Relaxed structures from a DFT study of interstitial F in amorphous InGaZnO4

They can include metastable forms and reference structures, such as a clean host or a free molecule. Learned potentials proposed many of the starting structures, and made any amorphous part.

A periodic cell (FGa24In24O96Zn24, charge -1), relaxed in r2SCAN:
169
Lattice="12.9591 0 0 0 12.9591 0 0 0 12.9591" pbc="T T T"
O 7.598 0.411 0.119
Zn 1.259 10.195 0.238
O 10.384 0.598 0.286
O 3.369 5.73 0.294
Zn 11.419 9.822 0.337
In 5.403 6.233 0.488
In 10.204 2.653 0.624
In 12.115 6.908 0.852
O 0.42 0.952 1.131
Zn 8.805 8.616 1.092
Zn 11.823 12.72 1.149
O 7.711 6.927 1.234
O 2.828 9.648 1.183
O 10.687 8.342 1.318
O 12.687 10.97 1.281
O 9.426 4.444 1.363
O 6.682 2.563 1.517
In 2.556 4.274 1.591
In 4.327 11.073 1.591
O 8.91 11.163 1.596
O 3.455 12.951 1.605
Ga 7.116 0.829 1.848
O 6.073 9.576 1.754
O 4.036 2.922 2.053
Zn 1.627 12.701 2.127
O 0.867 6.993 2.192
O 5.618 5.395 2.341
O 6.079 12.315 2.295
O 0.64 3.964 2.377
Ga 7.282 10.874 2.365
O 10.942 2.534 2.619
Ga 5.655 3.566 2.683
In 2.313 8.334 2.673
O 11.485 5.986 2.845
Ga 3.705 1.321 2.871
O 8.407 0.566 3.125
In 12.889 2.075 3.06
Ga 7.902 6.846 3.08
O 4.188 7.659 3.136
Ga 0.35 5.565 3.231
Ga 12.608 10.906 3.228
O 11.705 12.53 3.15
O 8.935 8.431 3.322
O 1.446 11.228 3.336
Zn 9.844 12.297 3.326
In 10.084 4.327 3.361
Zn 10.824 7.849 3.408
O 1.938 1.33 3.478
O 2.853 5.194 3.557
F 8.187 3.138 3.775
O 4.199 10.805 3.838
Ga 4.578 5.96 3.878
In 5.46 9.108 3.94
O 12.009 9.332 3.913
O 5.11 1.334 4.084
O 7.077 10.467 4.138
O 8.638 5.612 4.202
O 6.513 7.239 4.243
Zn 5.451 12.285 4.38
O 5.466 4.163 4.482
O 1.99 8.895 4.663
Zn 8.806 9.845 4.766
In 7.968 1.383 4.942
Ga 2.439 10.856 4.929
O 12.922 1.708 5.134
O 0.492 5.448 5.051
O 9.756 11.473 5.114
Zn 7.309 4.588 5.221
Ga 1.738 1.171 5.437
O 10.862 3.949 5.377
O 2.964 12.658 5.408
O 11.182 7.125 5.492
In 2.385 4.736 5.612
O 6.794 12.788 5.722
O 4.028 6.223 5.756
In 12.869 8.902 5.784
In 4.905 2.562 5.948
O 2.78 2.703 5.864
Ga 11.802 5.412 5.899
O 0.566 10.914 5.906
Ga 7.047 7.654 5.989
Zn 11.397 2.188 6.19
O 7.055 2.828 6.178
O 5.586 8.765 6.152
In 3.096 8.11 6.335
O 9.519 1.293 6.4
O 8.563 8.666 6.385
O 6.934 5.975 6.735
O 3.271 10.214 6.662
Ga 9.814 12.37 6.7
Ga 10.177 7.797 6.89
O 1.159 7.857 7.088
O 11.285 9.226 7.234
O 1.311 0.375 7.299
Ga 0.077 11.904 7.319
In 3.355 12.23 7.442
O 4.743 1.039 7.478
Ga 5.199 5.918 7.513
Ga 6.357 12.822 7.468
O 4.744 4.115 7.608
O 11.419 12.728 7.553
Zn 8.095 2.35 7.744
O 2.023 5.006 7.708
O 12.15 5.462 7.696
O 8.682 11.671 7.99
O 12.375 2.423 8.111
O 4.185 7.415 8.089
In 5.192 9.489 8.116
O 5.305 11.52 8.126
O 9.573 6.721 8.211
Zn 8.518 9.773 8.276
Zn 7.992 5.648 8.579
In 0.828 6.526 8.603
O 7.121 0.954 8.727
Zn 1.309 1.689 8.712
Ga 3.253 4.122 8.72
Ga 12.155 4.056 8.845
O 8.373 3.796 8.898
O 0.017 11.056 9.048
O 6.998 8.963 9.068
Zn 11.783 9.521 9.082
Zn 11.545 0.929 9.169
O 6.147 6.081 9.282
O 2.916 2.456 9.365
O 2.671 12.263 9.393
In 4.919 1.559 9.564
Zn 8.55 12.899 9.593
O 9.841 1.395 9.824
O 12.272 7.679 9.769
O 9.873 9.242 9.794
O 4.093 9.442 9.927
O 10.803 4.389 10.081
O 0.444 4.587 10.137
O 3.82 5.108 10.232
In 10.315 6.978 10.164
In 4.045 7.374 10.215
Ga 1.052 12.007 10.235
Ga 9.384 3.142 10.268
O 0.287 0.79 10.416
O 1.997 7.024 10.36
Zn 5.843 4.653 10.537
Zn 7.036 7.645 10.468
O 5.922 2.793 10.818
O 8.449 6.406 10.815
O 4.978 12.955 10.836
In 3.816 11.242 10.886
O 8.172 11.762 11.129
Ga 9.054 10.1 11.194
Zn 0.537 7.708 11.33
Ga 12.031 4.771 11.592
In 2.188 5.078 11.576
O 1.809 11.305 11.735
O 5.458 7.624 11.837
Zn 6.383 12.414 11.924
O 8.807 3.252 11.997
O 10.777 6.117 12.186
O 10.367 10.939 12.197
In 0.62 1.923 12.256
O 8.007 9.067 12.283
O 11.881 3.107 12.365
O 6.571 4.892 12.4
O 0.382 5.854 12.442
Zn 6.846 2.874 12.508
O 5.143 10.941 12.545
O 2.069 3.284 12.631
In 8.63 5.489 12.734
Zn 6.096 9.275 12.725
O 0.017 8.72 12.76
Ga 9.143 12.25 12.915

A periodic cell (FGa24In24O96Zn24, charge -1), relaxed in HSE06:
169
Lattice="12.9591 0 0 0 12.9591 0 0 0 12.9591" pbc="T T T"
O 7.576 0.413 0.127
Zn 1.268 10.181 0.228
O 10.371 0.608 0.307
O 3.367 5.713 0.271
Zn 11.439 9.829 0.342
In 5.392 6.205 0.452
In 10.226 2.66 0.618
In 12.134 6.914 0.85
O 0.417 0.964 1.139
Zn 8.822 8.589 1.087
O 7.729 6.909 1.237
O 2.817 9.658 1.218
Zn 11.82 12.733 1.17
O 9.446 4.439 1.35
O 10.708 8.339 1.311
O 12.708 10.977 1.281
O 6.67 2.566 1.527
In 2.564 4.277 1.574
In 4.321 11.071 1.598
O 8.886 11.192 1.613
O 3.447 12.94 1.618
O 6.049 9.586 1.758
Ga 7.11 0.832 1.857
O 4.022 2.918 2.039
Zn 1.619 12.703 2.146
O 0.88 7.009 2.196
O 5.573 5.406 2.314
O 6.068 12.321 2.3
O 0.664 3.978 2.368
Ga 7.261 10.876 2.364
O 10.981 2.563 2.6
Ga 5.631 3.581 2.661
In 2.312 8.347 2.697
O 11.507 5.988 2.833
Ga 3.697 1.324 2.866
O 8.388 0.574 3.138
In 12.912 2.109 3.061
Ga 7.915 6.857 3.079
O 11.674 12.495 3.147
Ga 0.371 5.574 3.224
O 4.172 7.675 3.178
Ga 12.602 10.899 3.224
In 10.101 4.335 3.346
O 8.954 8.428 3.317
Zn 9.812 12.279 3.328
Zn 10.843 7.851 3.406
O 1.428 11.241 3.366
O 1.939 1.335 3.481
O 2.85 5.187 3.553
F 8.244 3.126 3.806
O 4.196 10.803 3.844
Ga 4.561 5.965 3.87
O 12.027 9.328 3.93
In 5.454 9.114 3.952
O 5.08 1.337 4.092
O 7.074 10.454 4.131
O 8.64 5.601 4.174
O 6.525 7.255 4.231
Zn 5.441 12.295 4.375
O 5.467 4.167 4.458
O 1.988 8.899 4.677
Zn 8.796 9.837 4.774
Ga 2.434 10.852 4.941
In 7.968 1.377 4.954
O 0.504 5.439 5.041
O 12.932 1.71 5.121
O 9.738 11.469 5.123
Zn 7.307 4.582 5.197
Ga 1.742 1.177 5.44
O 10.884 3.953 5.358
O 2.951 12.653 5.427
O 11.184 7.112 5.5
In 2.391 4.744 5.612
O 6.78 12.8 5.724
O 4.017 6.23 5.754
In 12.875 8.915 5.801
In 4.899 2.565 5.94
O 2.785 2.716 5.85
Ga 11.82 5.408 5.891
O 0.579 10.903 5.946
Ga 7.05 7.652 5.978
Zn 11.401 2.188 6.177
O 7.037 2.82 6.169
O 5.596 8.761 6.155
In 3.093 8.109 6.343
O 9.515 1.286 6.396
O 8.571 8.645 6.385
O 6.934 5.973 6.715
O 3.274 10.203 6.665
Ga 9.82 12.367 6.701
Ga 10.184 7.781 6.892
O 1.161 7.848 7.084
O 11.29 9.205 7.241
O 1.315 0.385 7.307
Ga 0.083 11.919 7.331
In 3.347 12.218 7.444
O 4.727 1.052 7.49
Ga 5.211 5.92 7.511
O 11.429 12.746 7.534
Ga 6.321 12.846 7.46
O 4.734 4.128 7.591
Zn 8.075 2.345 7.742
O 2.023 5.013 7.704
O 12.158 5.454 7.689
O 8.732 11.652 8.008
O 12.38 2.43 8.124
O 4.202 7.414 8.091
In 5.202 9.492 8.109
O 5.294 11.516 8.088
O 9.578 6.73 8.231
Zn 8.525 9.762 8.29
Zn 8.012 5.622 8.545
In 0.821 6.525 8.593
O 7.122 0.937 8.716
Zn 1.31 1.691 8.727
Ga 3.257 4.135 8.711
Ga 12.156 4.062 8.849
O 8.397 3.78 8.892
O 6.991 8.964 9.066
Zn 11.775 9.526 9.085
O 12.956 11.079 9.062
Zn 11.545 0.934 9.163
O 6.179 6.052 9.263
O 2.923 2.472 9.36
O 2.667 12.25 9.387
In 4.894 1.551 9.578
Zn 8.553 12.888 9.585
O 9.846 1.382 9.84
O 12.259 7.674 9.761
O 9.87 9.245 9.829
O 4.103 9.447 9.915
O 10.812 4.367 10.086
O 0.442 4.607 10.135
O 3.815 5.127 10.222
In 10.304 7.002 10.181
In 4.018 7.392 10.205
Ga 1.055 12.01 10.239
Ga 9.396 3.128 10.268
O 1.988 7.026 10.345
O 0.306 0.794 10.438
Zn 7.017 7.612 10.437
Zn 5.832 4.643 10.533
O 5.903 2.782 10.816
O 4.979 12.931 10.813
O 8.46 6.432 10.854
In 3.811 11.233 10.88
O 8.176 11.769 11.144
Ga 9.051 10.11 11.224
Zn 0.512 7.683 11.318
Ga 12.032 4.776 11.59
In 2.182 5.076 11.562
O 1.819 11.285 11.719
O 5.439 7.613 11.823
Zn 6.375 12.396 11.927
O 8.816 3.247 11.994
O 10.792 6.124 12.178
O 10.356 10.944 12.229
In 0.619 1.927 12.271
O 8.002 9.094 12.316
O 11.893 3.114 12.364
O 6.579 4.885 12.391
O 0.386 5.854 12.441
Zn 6.859 2.864 12.5
O 5.121 10.933 12.546
O 2.06 3.29 12.615
In 8.634 5.481 12.738
O 0.022 8.717 12.748
Zn 6.087 9.267 12.729
Ga 9.131 12.264 12.931
